Relaxed structures from a DFT study of these cases:
- a single Co adatom on α-cristobalite SiO2(101) with 4.9 F per nm²
- a 2-atom Co cluster on α-cristobalite SiO2(101) with 4.9 F per nm²
- a 3-atom Co cluster on α-cristobalite SiO2(101) with 4.9 F per nm²
- a 4-atom Co cluster on α-cristobalite SiO2(101) with 4.9 F per nm²
- a 5-atom Co cluster on α-cristobalite SiO2(101) with 4.9 F per nm²
- a 6-atom Co cluster on α-cristobalite SiO2(101) with 4.9 F per nm²

They can include metastable forms and reference structures, such as a clean host or a free molecule. Learned potentials proposed many of the starting structures, and made any amorphous part.

A slab (Co3F8H8O56Si32, net moment 5 μB), relaxed in PBEsol with the first 40 atoms held:
107
Lattice="12.8567 0 0 -2.0524 12.6918 0 0 0 26.7" pbc="T T F"
H 7.08 2.814 2
H 3.353 5.987 2
H -0.375 9.16 2
H 8.755 12.333 2
H 1.73 0.184 2.474
H 10.859 3.357 2.474
H 7.132 6.53 2.474
H 3.405 9.703 2.474
O 5.86 1.102 3.332
O 2.133 4.275 3.332
O 11.262 7.448 3.332
O 7.535 10.621 3.332
Si 6.589 2.542 3.355
Si 2.862 5.715 3.355
Si -0.866 8.888 3.355
Si 8.264 12.061 3.355
Si 2.254 0.294 3.843
O 9.267 0.518 3.774
Si 11.383 3.467 3.843
O 5.539 3.691 3.774
Si 7.656 6.64 3.843
O 1.812 6.864 3.774
Si 3.929 9.813 3.843
O 10.941 10.037 3.774
O 0 2.816 3.898
O 9.129 5.989 3.898
O 5.402 9.162 3.898
O 1.675 12.335 3.898
Si 5.232 0.017 4.345
O 2.383 1.84 4.29
Si 1.505 3.19 4.345
O 11.512 5.013 4.29
Si 10.634 6.363 4.345
O 7.785 8.186 4.29
Si 6.907 9.536 4.345
O 4.058 11.359 4.29
O 7.806 2.578 4.414
O 4.078 5.75 4.414
O 0.351 8.923 4.414
O 9.48 12.096 4.414
Si 9.106 1.719 4.857
O 10.416 2.673 4.885
Si 5.377 4.892 4.854
O 6.686 5.847 4.884
Si 1.65 8.061 4.863
O 2.958 9.021 4.881
Si 10.782 11.238 4.859
O -0.767 12.196 4.883
O 5.244 0.656 5.847
O 1.552 3.828 5.823
O 6.946 10.158 5.846
O 10.682 6.967 5.854
O 5.156 4.305 6.349
O 8.898 1.132 6.355
O 1.447 7.476 6.36
O 10.589 10.666 6.365
Si 1.03 3.61 7.335
Si 6.418 9.874 7.35
Si 4.757 0.369 7.366
O 0.322 2.153 7.433
Si 10.221 6.734 7.396
O 5.669 8.438 7.359
O 1.966 11.625 7.379
O 9.462 5.302 7.467
O 0 4.785 7.689
Si 9.543 1.277 7.839
O 7.323 3.799 7.78
Si 5.85 4.455 7.81
O 9.15 7.901 7.77
O 5.357 11.022 7.772
O 11.033 0.636 7.854
O 3.699 1.492 7.875
O 3.543 6.94 7.906
Si 2.067 7.622 7.853
O -0.169 10.149 7.917
Si -1.64 10.824 7.856
O 9.672 2.814 8.319
O 2.334 3.683 8.301
O 5.972 6.001 8.274
Si 5.049 7.323 8.347
O 2.256 9.183 8.268
O -1.474 12.38 8.292
O 6.005 0.439 8.395
Si 12.519 1.014 8.356
Si 8.788 4.164 8.379
O 11.448 6.836 8.441
O 7.637 9.933 8.412
Si 1.341 10.506 8.361
Si 3.571 2.8 8.808
Si 8.956 9.095 8.838
Si 5.23 12.239 8.83
O 8.614 0.456 8.879
O 4.931 3.652 8.882
O 1.089 6.9 8.925
O 10.237 10.077 8.901
Si -0.319 5.724 9.011
F 11.283 4.707 9.722
F 5.059 7.867 9.833
F 1.367 11.051 9.847
F 12.462 1.527 9.862
F 8.588 4.638 9.873
F 3.267 2.369 10.335
F 8.735 8.52 10.29
F 4.987 11.68 10.284
Co 1.284 5.836 10.51
Co -0.095 4.212 11.007
Co 1.898 3.89 11.395

A slab (Co3F8H8O56Si32, net moment 5 μB), relaxed in rev-vdW-DF2 with the first 40 atoms held:
107
Lattice="12.8567 0 0 -2.0524 12.6918 0 0 0 26.7" pbc="T T F"
H 7.08 2.814 2
H 3.353 5.987 2
H -0.375 9.16 2
H 8.755 12.333 2
H 1.73 0.184 2.474
H 10.859 3.357 2.474
H 7.132 6.53 2.474
H 3.405 9.703 2.474
O 5.86 1.102 3.332
O 2.133 4.275 3.332
O 11.262 7.448 3.332
O 7.535 10.621 3.332
Si 6.589 2.542 3.355
Si 2.862 5.715 3.355
Si -0.866 8.888 3.355
Si 8.264 12.061 3.355
Si 2.254 0.294 3.843
O 9.267 0.518 3.774
Si 11.383 3.467 3.843
O 5.539 3.691 3.774
Si 7.656 6.64 3.843
O 1.812 6.864 3.774
Si 3.929 9.813 3.843
O 10.941 10.037 3.774
O 0 2.816 3.898
O 9.129 5.989 3.898
O 5.402 9.162 3.898
O 1.675 12.335 3.898
Si 5.232 0.017 4.345
O 2.383 1.84 4.29
Si 1.505 3.19 4.345
O 11.512 5.013 4.29
Si 10.634 6.363 4.345
O 7.785 8.186 4.29
Si 6.907 9.536 4.345
O 4.058 11.359 4.29
O 7.806 2.578 4.414
O 4.078 5.75 4.414
O 0.351 8.923 4.414
O 9.48 12.096 4.414
Si 9.105 1.716 4.865
O 10.417 2.673 4.894
Si 5.375 4.889 4.86
O 6.687 5.846 4.893
Si 1.648 8.058 4.866
O 2.96 9.02 4.891
Si 10.78 11.233 4.864
O -0.767 12.195 4.892
O 5.258 0.669 5.843
O 1.545 3.835 5.83
O 6.948 10.171 5.846
O 10.676 6.984 5.85
O 8.895 1.116 6.36
O 5.139 4.286 6.35
O 1.439 7.453 6.358
O 10.579 10.635 6.361
Si 4.733 0.369 7.349
Si 1.018 3.6 7.343
O 5.668 8.422 7.33
Si 6.401 9.872 7.343
O 1.94 11.618 7.328
O 0.306 2.136 7.408
O 9.461 5.281 7.439
Si 10.195 6.734 7.385
O -0.023 4.762 7.73
O 3.662 1.494 7.832
O 7.315 3.761 7.768
Si 5.839 4.424 7.813
Si 2.076 7.611 7.845
O 9.102 7.883 7.765
O 5.323 11.012 7.764
O 11.028 0.602 7.871
Si 9.539 1.254 7.85
O 3.548 6.91 7.9
O -0.168 10.103 7.909
Si -1.639 10.788 7.852
O 2.284 9.179 8.237
Si 12.528 0.988 8.346
O 9.68 2.798 8.324
O 2.299 3.667 8.346
O 5.983 5.978 8.267
Si 5.059 7.303 8.328
Si 1.347 10.493 8.329
O -1.461 12.351 8.267
O 5.964 0.424 8.408
Si 8.782 4.145 8.36
O 11.423 6.85 8.432
O 7.612 9.934 8.423
Si 3.545 2.769 8.822
Si 8.928 9.081 8.842
Si 5.197 12.226 8.834
O 8.586 0.442 8.882
O 4.91 3.63 8.885
O 1.084 6.913 8.922
O 10.227 10.048 8.898
Si -0.339 5.75 9.018
F 11.292 4.744 9.78
F 5.073 7.868 9.814
F 1.383 11.057 9.814
F 12.5 1.5 9.855
F 8.577 4.647 9.851
F 3.268 2.28 10.325
F 8.71 8.495 10.295
F 4.96 11.649 10.288
Co 1.216 5.915 10.559
Co -0.162 4.307 11.211
Co 1.824 4.021 11.675

A slab (Co3F8H8O56Si32, net moment 5 μB), relaxed in PBEsol with the first 40 atoms held:
107
Lattice="12.8567 0 0 -2.0524 12.6918 0 0 0 26.7" pbc="T T F"
H 7.08 2.814 2
H 3.353 5.987 2
H -0.375 9.16 2
H 8.755 12.333 2
H 1.73 0.184 2.474
H 10.859 3.357 2.474
H 7.132 6.53 2.474
H 3.405 9.703 2.474
O 5.86 1.102 3.332
O 2.133 4.275 3.332
O 11.262 7.448 3.332
O 7.535 10.621 3.332
Si 6.589 2.542 3.355
Si 2.862 5.715 3.355
Si -0.866 8.888 3.355
Si 8.264 12.061 3.355
Si 2.254 0.294 3.843
O 9.267 0.518 3.774
Si 11.383 3.467 3.843
O 5.539 3.691 3.774
Si 7.656 6.64 3.843
O 1.812 6.864 3.774
Si 3.929 9.813 3.843
O 10.941 10.037 3.774
O 0 2.816 3.898
O 9.129 5.989 3.898
O 5.402 9.162 3.898
O 1.675 12.335 3.898
Si 5.232 0.017 4.345
O 2.383 1.84 4.29
Si 1.505 3.19 4.345
O 11.512 5.013 4.29
Si 10.634 6.363 4.345
O 7.785 8.186 4.29
Si 6.907 9.536 4.345
O 4.058 11.359 4.29
O 7.806 2.578 4.414
O 4.078 5.75 4.414
O 0.351 8.923 4.414
O 9.48 12.096 4.414
Si 9.104 1.718 4.857
O 10.414 2.673 4.883
Si 5.377 4.887 4.863
O 6.685 5.847 4.879
Si 1.653 8.065 4.856
O 2.96 9.022 4.883
Si 10.782 11.239 4.857
O -0.767 12.193 4.884
O 5.199 0.659 5.838
O 1.6 3.822 5.84
O 6.954 10.156 5.846
O 10.663 6.957 5.861
O 8.889 1.126 6.351
O 5.171 4.296 6.353
O 1.443 7.481 6.352
O 10.576 10.664 6.361
O 0.244 2.067 7.211
Si 1.012 3.5 7.31
O 5.658 8.43 7.333
Si 6.408 9.864 7.343
Si 4.717 0.393 7.365
O 9.309 5.258 7.355
Si 10.102 6.671 7.354
O 1.957 11.618 7.399
O -0.075 4.652 7.688
Si 9.508 1.272 7.845
Si 2.058 7.612 7.85
O 9.088 7.859 7.776
O 5.354 11.009 7.77
O 10.988 0.612 7.888
O 3.684 1.519 7.889
Si 5.733 4.443 7.872
O 3.532 6.951 7.914
O -0.189 10.145 7.92
Si -1.662 10.807 7.857
O 7.201 3.741 7.964
O 6.021 0.438 8.319
Si 12.499 1.01 8.268
O 9.638 2.822 8.295
O 5.957 6.004 8.27
Si 5.044 7.328 8.344
O 2.196 9.156 8.32
O -1.521 12.36 8.315
Si 8.709 4.144 8.366
O 11.31 6.676 8.44
O 7.62 9.916 8.418
Si 1.319 10.51 8.379
O 2.14 3.503 8.479
Si -0.212 5.834 8.784
Si 8.926 9.066 8.84
Si 5.203 12.236 8.813
O 8.588 0.454 8.89
O 4.706 3.78 8.903
O 1.073 6.805 8.85
O 10.226 10.023 8.885
Si 3.613 2.587 9.159
F 12.524 1.711 9.708
F 8.769 4.711 9.842
F 5.072 7.905 9.816
F 1.324 11.052 9.866
F 4.662 1.67 10.25
F -0.356 5.179 10.222
Co 1.764 2.947 10.293
F 8.722 8.492 10.294
F 4.934 11.679 10.264
Co 3.291 2.006 11.608
Co 1.556 2.657 12.474

A slab (Co3F8H8O56Si32, net moment 5 μB), relaxed in rev-vdW-DF2 with the first 40 atoms held:
107
Lattice="12.8567 0 0 -2.0524 12.6918 0 0 0 26.7" pbc="T T F"
H 7.08 2.814 2
H 3.353 5.987 2
H -0.375 9.16 2
H 8.755 12.333 2
H 1.73 0.184 2.474
H 10.859 3.357 2.474
H 7.132 6.53 2.474
H 3.405 9.703 2.474
O 5.86 1.102 3.332
O 2.133 4.275 3.332
O 11.262 7.448 3.332
O 7.535 10.621 3.332
Si 6.589 2.542 3.355
Si 2.862 5.715 3.355
Si -0.866 8.888 3.355
Si 8.264 12.061 3.355
Si 2.254 0.294 3.843
O 9.267 0.518 3.774
Si 11.383 3.467 3.843
O 5.539 3.691 3.774
Si 7.656 6.64 3.843
O 1.812 6.864 3.774
Si 3.929 9.813 3.843
O 10.941 10.037 3.774
O 0 2.816 3.898
O 9.129 5.989 3.898
O 5.402 9.162 3.898
O 1.675 12.335 3.898
Si 5.232 0.017 4.345
O 2.383 1.84 4.29
Si 1.505 3.19 4.345
O 11.512 5.013 4.29
Si 10.634 6.363 4.345
O 7.785 8.186 4.29
Si 6.907 9.536 4.345
O 4.058 11.359 4.29
O 7.806 2.578 4.414
O 4.078 5.75 4.414
O 0.351 8.923 4.414
O 9.48 12.096 4.414
Si 9.102 1.715 4.861
O 10.416 2.671 4.894
Si 5.375 4.884 4.871
O 6.687 5.846 4.89
Si 1.652 8.062 4.862
O 2.961 9.022 4.893
Si 10.78 11.235 4.864
O -0.767 12.194 4.894
O 5.2 0.68 5.834
O 1.583 3.82 5.843
O 6.952 10.172 5.844
O 10.679 6.987 5.853
O 8.866 1.106 6.346
O 5.163 4.276 6.359
O 1.446 7.463 6.358
O 10.575 10.635 6.361
O 0.311 2.075 7.341
Si 1.04 3.531 7.34
O 9.389 5.229 7.319
Si 10.116 6.68 7.344
O 5.676 8.412 7.314
Si 6.401 9.864 7.34
Si 4.709 0.407 7.36
O 1.96 11.623 7.381
O -0.072 4.675 7.701
O 11.022 0.566 7.791
Si 9.54 1.229 7.822
Si 2.085 7.602 7.849
O 9.054 7.829 7.77
O 5.326 10.995 7.774
O 3.652 1.524 7.88
O 7.272 3.723 7.883
Si 5.791 4.407 7.857
O 3.555 6.92 7.907
O -0.166 10.101 7.901
Si -1.647 10.766 7.855
O 6.018 0.46 8.32
Si 12.504 0.963 8.308
O 9.699 2.782 8.277
Si 8.776 4.113 8.324
O 5.991 5.975 8.26
Si 5.074 7.3 8.328
O 2.245 9.156 8.296
O -1.494 12.319 8.316
O 2.233 3.65 8.445
O 11.319 6.718 8.444
O 7.618 9.92 8.416
Si 1.339 10.496 8.357
Si -0.209 5.865 8.792
Si 8.913 9.045 8.838
Si 5.197 12.239 8.81
O 8.613 0.421 8.876
O 4.842 3.686 8.93
O 1.091 6.823 8.87
O 10.239 9.971 8.881
Si 3.637 2.596 9.152
F 12.391 1.542 9.787
F 8.809 4.693 9.803
F 5.105 7.886 9.804
F 1.334 11.044 9.85
F -0.348 5.197 10.235
F 4.499 1.581 10.295
Co 1.904 3.265 10.303
F 8.695 8.464 10.293
F 4.916 11.69 10.269
Co 3.085 1.968 11.677
Co 1.433 2.851 12.503

A slab (Co4F8H8O56Si32, net moment 8 μB), relaxed in r2SCAN+rVV10 with the first 40 atoms held:
108
Lattice="12.8567 0 0 -2.0524 12.6918 0 0 0 26.7" pbc="T T F"
H 7.08 2.814 2
H 3.353 5.987 2
H -0.375 9.16 2
H 8.755 12.333 2
H 1.73 0.184 2.474
H 10.859 3.357 2.474
H 7.132 6.53 2.474
H 3.405 9.703 2.474
O 5.86 1.102 3.332
O 2.133 4.275 3.332
O 11.262 7.448 3.332
O 7.535 10.621 3.332
Si 6.589 2.542 3.355
Si 2.862 5.715 3.355
Si -0.866 8.888 3.355
Si 8.264 12.061 3.355
Si 2.254 0.294 3.843
O 9.267 0.518 3.774
Si 11.383 3.467 3.843
O 5.539 3.691 3.774
Si 7.656 6.64 3.843
O 1.812 6.864 3.774
Si 3.929 9.813 3.843
O 10.941 10.037 3.774
O 0 2.816 3.898
O 9.129 5.989 3.898
O 5.402 9.162 3.898
O 1.675 12.335 3.898
Si 5.232 0.017 4.345
O 2.383 1.84 4.29
Si 1.505 3.19 4.345
O 11.512 5.013 4.29
Si 10.634 6.363 4.345
O 7.785 8.186 4.29
Si 6.907 9.536 4.345
O 4.058 11.359 4.29
O 7.806 2.578 4.414
O 4.078 5.75 4.414
O 0.351 8.923 4.414
O 9.48 12.096 4.414
Si 9.103 1.719 4.843
Si 5.375 4.891 4.843
Si 10.778 11.239 4.845
O 10.407 2.674 4.864
O 6.679 5.846 4.864
Si 1.649 8.061 4.851
O 2.952 9.017 4.863
O -0.776 12.193 4.862
O 5.27 0.669 5.823
O 1.541 3.815 5.833
O 10.651 6.994 5.833
O 6.936 10.169 5.832
O 8.897 1.131 6.329
O 5.166 4.295 6.325
O 1.47 7.455 6.341
O 10.576 10.659 6.334
Si 4.673 0.414 7.298
O 0.173 2.159 7.324
Si 0.953 3.573 7.312
O 9.29 5.319 7.309
Si 10.061 6.738 7.311
O 5.588 8.493 7.306
Si 6.353 9.918 7.314
O 1.834 11.697 7.26
O 3.653 1.6 7.69
O -0.07 4.768 7.668
O 9.046 7.923 7.711
O 5.32 11.094 7.7
Si 9.479 1.306 7.827
Si 5.758 4.47 7.818
Si 2.065 7.68 7.833
Si -1.701 10.843 7.834
O 10.944 0.64 7.931
O 7.216 3.787 7.92
O -0.231 10.191 7.926
O 3.519 7.005 7.977
O 2.194 9.26 8.113
O 9.633 2.866 8.218
O 5.928 6.03 8.193
O -1.553 12.402 8.229
Si 12.453 1.034 8.322
Si 8.725 4.189 8.309
Si 5.049 7.368 8.322
Si 1.286 10.572 8.275
O 5.863 0.415 8.387
O 2.143 3.605 8.4
O 11.264 6.747 8.387
O 7.542 9.937 8.402
O 8.469 0.557 8.831
Si 3.467 2.772 8.785
O 4.75 3.741 8.838
Si -0.276 5.924 8.772
O 1.044 6.88 8.834
Si 8.869 9.114 8.789
O 10.14 10.093 8.828
Si 5.134 12.279 8.781
F 1.434 11.246 9.713
F 12.511 1.602 9.785
F 8.786 4.755 9.773
F 5.221 7.914 9.788
F 3.277 2.143 10.206
F -0.404 5.259 10.187
F 8.694 8.504 10.222
F 4.943 11.667 10.21
Co 1.192 7.686 10.785
Co -0.767 8.777 11.31
Co 1.271 9.792 11.493
Co 3.12 8.514 11.604

A slab (Co4F8H8O56Si32, net moment 8 μB), relaxed in r2SCAN+rVV10 with the first 40 atoms held:
108
Lattice="12.8567 0 0 -2.0524 12.6918 0 0 0 26.7" pbc="T T F"
H 7.08 2.814 2
H 3.353 5.987 2
H -0.375 9.16 2
H 8.755 12.333 2
H 1.73 0.184 2.474
H 10.859 3.357 2.474
H 7.132 6.53 2.474
H 3.405 9.703 2.474
O 5.86 1.102 3.332
O 2.133 4.275 3.332
O 11.262 7.448 3.332
O 7.535 10.621 3.332
Si 6.589 2.542 3.355
Si 2.862 5.715 3.355
Si -0.866 8.888 3.355
Si 8.264 12.061 3.355
Si 2.254 0.294 3.843
O 9.267 0.518 3.774
Si 11.383 3.467 3.843
O 5.539 3.691 3.774
Si 7.656 6.64 3.843
O 1.812 6.864 3.774
Si 3.929 9.813 3.843
O 10.941 10.037 3.774
O 0 2.816 3.898
O 9.129 5.989 3.898
O 5.402 9.162 3.898
O 1.675 12.335 3.898
Si 5.232 0.017 4.345
O 2.383 1.84 4.29
Si 1.505 3.19 4.345
O 11.512 5.013 4.29
Si 10.634 6.363 4.345
O 7.785 8.186 4.29
Si 6.907 9.536 4.345
O 4.058 11.359 4.29
O 7.806 2.578 4.414
O 4.078 5.75 4.414
O 0.351 8.923 4.414
O 9.48 12.096 4.414
Si 9.101 1.72 4.841
Si 1.65 8.065 4.847
Si 10.779 11.238 4.846
O 10.407 2.671 4.869
Si 5.373 4.887 4.851
O 6.678 5.847 4.865
O 2.954 9.021 4.867
O -0.772 12.19 4.869
O 5.279 0.674 5.803
O 1.556 3.797 5.844
O 10.677 6.997 5.832
O 6.914 10.183 5.837
O 8.877 1.128 6.329
O 5.167 4.292 6.333
O 1.459 7.488 6.342
O 10.586 10.638 6.333
Si 4.745 0.446 7.299
O 9.423 5.25 7.305
Si 10.149 6.692 7.324
O 5.691 8.44 7.33
Si 6.425 9.872 7.342
O 0.326 2.133 7.429
Si 1.097 3.557 7.379
O 2.014 11.669 7.378
O 11.049 0.634 7.736
O 3.722 1.597 7.68
Si 9.58 1.276 7.777
O 7.282 3.778 7.835
Si 5.792 4.425 7.817
O 0.032 4.723 7.753
Si 2.087 7.646 7.824
O 9.08 7.821 7.757
O -0.144 10.178 7.85
Si -1.641 10.787 7.815
O 3.555 6.98 7.884
O 5.368 10.987 7.869
O 9.683 2.816 8.241
O 5.965 5.99 8.22
O 2.247 9.204 8.238
O 6.056 0.512 8.254
Si 12.514 0.993 8.334
Si 8.78 4.146 8.281
Si 5.07 7.316 8.304
Si 1.354 10.539 8.305
O -1.546 12.321 8.281
O 2.316 3.643 8.423
O 11.365 6.744 8.381
O 7.671 9.924 8.365
Si 5.238 12.325 8.738
O 8.654 0.459 8.833
Si -0.17 5.921 8.805
Si 8.953 9.047 8.795
O 10.282 9.949 8.829
O 4.856 3.672 8.882
O 1.103 6.905 8.86
Si 3.383 2.518 9.014
F 2.053 1.434 9.596
F 12.277 1.474 9.814
F 8.78 4.712 9.752
F 5.109 7.878 9.778
F 1.355 11.066 9.8
F 8.716 8.497 10.245
F -0.386 5.351 10.252
F 4.851 11.959 10.27
Co 4.974 2.816 10.653
Co 3.405 1.284 11.111
Co 5.581 0.631 11.26
Co 4.795 2.137 12.807

A slab (Co4F8H8O56Si32, net moment 8 μB), relaxed in r2SCAN+rVV10 with the first 40 atoms held:
108
Lattice="12.8567 0 0 -2.0524 12.6918 0 0 0 26.7" pbc="T T F"
H 7.08 2.814 2
H 3.353 5.987 2
H -0.375 9.16 2
H 8.755 12.333 2
H 1.73 0.184 2.474
H 10.859 3.357 2.474
H 7.132 6.53 2.474
H 3.405 9.703 2.474
O 5.86 1.102 3.332
O 2.133 4.275 3.332
O 11.262 7.448 3.332
O 7.535 10.621 3.332
Si 6.589 2.542 3.355
Si 2.862 5.715 3.355
Si -0.866 8.888 3.355
Si 8.264 12.061 3.355
Si 2.254 0.294 3.843
O 9.267 0.518 3.774
Si 11.383 3.467 3.843
O 5.539 3.691 3.774
Si 7.656 6.64 3.843
O 1.812 6.864 3.774
Si 3.929 9.813 3.843
O 10.941 10.037 3.774
O 0 2.816 3.898
O 9.129 5.989 3.898
O 5.402 9.162 3.898
O 1.675 12.335 3.898
Si 5.232 0.017 4.345
O 2.383 1.84 4.29
Si 1.505 3.19 4.345
O 11.512 5.013 4.29
Si 10.634 6.363 4.345
O 7.785 8.186 4.29
Si 6.907 9.536 4.345
O 4.058 11.359 4.29
O 7.806 2.578 4.414
O 4.078 5.75 4.414
O 0.351 8.923 4.414
O 9.48 12.096 4.414
Si 9.104 1.72 4.847
Si 5.373 4.893 4.842
Si 1.646 8.062 4.847
Si 10.779 11.238 4.846
O 10.409 2.672 4.867
O 6.679 5.846 4.867
O 2.952 9.019 4.866
O -0.773 12.192 4.867
O 5.239 0.658 5.837
O 1.578 3.844 5.805
O 10.686 6.975 5.842
O 6.933 10.155 5.839
O 8.911 1.124 6.335
O 5.151 4.298 6.326
O 1.433 7.472 6.331
O 10.58 10.667 6.343
Si 4.766 0.333 7.344
O 0.367 2.107 7.327
Si 1.051 3.576 7.296
O 5.711 8.392 7.337
Si 6.427 9.839 7.337
O 2.019 11.57 7.334
O 9.502 5.273 7.416
Si 10.247 6.709 7.379
O 7.337 3.81 7.715
O 0.01 4.715 7.682
O 11.05 0.657 7.83
Si 9.55 1.259 7.814
Si 5.852 4.416 7.777
O 3.545 6.95 7.833
Si 2.055 7.585 7.813
O 9.166 7.848 7.786
O -0.161 10.158 7.847
Si -1.636 10.808 7.821
O 5.357 10.957 7.794
O 3.689 1.417 7.878
O 6.026 0.402 8.349
Si 12.548 1.013 8.286
O 9.642 2.787 8.301
O 2.338 3.623 8.279
Si 8.799 4.155 8.323
O 5.932 5.951 8.269
Si 5.045 7.288 8.3
O 2.209 9.13 8.273
Si 1.344 10.48 8.307
O -1.489 12.357 8.267
O 11.486 6.804 8.4
O 7.664 9.9 8.368
O 8.632 0.401 8.824
Si 3.576 2.747 8.775
O 4.954 3.557 8.814
Si 8.973 9.069 8.811
Si 5.24 12.208 8.803
O 1.1 6.797 8.85
O 10.261 10.033 8.854
Si -0.304 5.675 8.985
F 11.231 4.68 9.63
F 12.546 1.598 9.759
F 8.564 4.659 9.795
F 5.056 7.854 9.777
F 1.349 11.061 9.772
F 3.248 2.34 10.293
F 8.743 8.533 10.269
F 4.99 11.695 10.264
Co 1.676 5.939 10.513
Co -0.037 4.434 10.941
Co 2.227 3.995 11.484
Co 3.622 5.887 11.602

A slab (Co4F8H8O56Si32, net moment 8 μB), relaxed in r2SCAN+rVV10 with the first 40 atoms held:
108
Lattice="12.8567 0 0 -2.0524 12.6918 0 0 0 26.7" pbc="T T F"
H 7.08 2.814 2
H 3.353 5.987 2
H -0.375 9.16 2
H 8.755 12.333 2
H 1.73 0.184 2.474
H 10.859 3.357 2.474
H 7.132 6.53 2.474
H 3.405 9.703 2.474
O 5.86 1.102 3.332
O 2.133 4.275 3.332
O 11.262 7.448 3.332
O 7.535 10.621 3.332
Si 6.589 2.542 3.355
Si 2.862 5.715 3.355
Si -0.866 8.888 3.355
Si 8.264 12.061 3.355
Si 2.254 0.294 3.843
O 9.267 0.518 3.774
Si 11.383 3.467 3.843
O 5.539 3.691 3.774
Si 7.656 6.64 3.843
O 1.812 6.864 3.774
Si 3.929 9.813 3.843
O 10.941 10.037 3.774
O 0 2.816 3.898
O 9.129 5.989 3.898
O 5.402 9.162 3.898
O 1.675 12.335 3.898
Si 5.232 0.017 4.345
O 2.383 1.84 4.29
Si 1.505 3.19 4.345
O 11.512 5.013 4.29
Si 10.634 6.363 4.345
O 7.785 8.186 4.29
Si 6.907 9.536 4.345
O 4.058 11.359 4.29
O 7.806 2.578 4.414
O 4.078 5.75 4.414
O 0.351 8.923 4.414
O 9.48 12.096 4.414
Si 9.102 1.722 4.838
Si 5.374 4.89 4.849
Si 1.65 8.065 4.844
Si 10.778 11.237 4.847
O 10.407 2.672 4.867
O 6.678 5.846 4.862
O 2.953 9.022 4.865
O -0.772 12.189 4.865
O 1.523 3.805 5.835
O 10.655 6.987 5.837
O 6.953 10.181 5.827
O 5.315 0.614 5.85
O 8.861 1.138 6.322
O 5.161 4.298 6.328
O 1.451 7.485 6.334
O 10.579 10.636 6.331
Si 4.662 0.46 7.313
O 9.312 5.304 7.324
Si 10.077 6.727 7.32
O 5.575 8.495 7.264
Si 6.363 9.896 7.295
O 0.203 2.196 7.422
Si 1.008 3.602 7.356
O 1.822 11.74 7.354
O 3.76 1.719 7.647
O -0.033 4.801 7.693
O 9.031 7.897 7.704
O 5.317 11.071 7.687
O 10.967 0.655 7.819
Si 9.506 1.312 7.792
Si 5.731 4.488 7.828
Si 2.034 7.686 7.828
Si -1.718 10.823 7.836
O 7.2 3.801 7.922
O 3.495 7.015 7.95
O -0.24 10.18 7.964
O 9.615 2.858 8.232
O 5.943 6.065 8.162
O 2.19 9.259 8.186
O -1.604 12.37 8.245
Si 8.71 4.186 8.313
Si 5.025 7.372 8.284
Si 1.275 10.574 8.319
Si 12.453 1.038 8.35
O 2.218 3.69 8.4
O 11.272 6.772 8.402
O 7.537 9.921 8.399
O 5.865 0.385 8.467
O 8.518 0.526 8.811
Si -0.239 5.966 8.782
O 1.015 6.976 8.85
Si 8.861 9.081 8.787
O 10.146 10.04 8.835
Si 5.198 12.254 8.752
O 4.719 3.841 8.885
Si 3.322 2.606 8.995
F 2.015 1.45 9.474
F 5.135 7.951 9.745
F 12.272 1.509 9.841
F 8.761 4.745 9.784
F 1.386 11.103 9.806
F -0.419 5.349 10.214
F 8.659 8.475 10.218
F 4.956 11.701 10.216
Co 5.269 0.916 10.42
Co 4.753 3.114 10.737
Co 3.209 1.53 11.177
Co 5.041 1.789 12.565
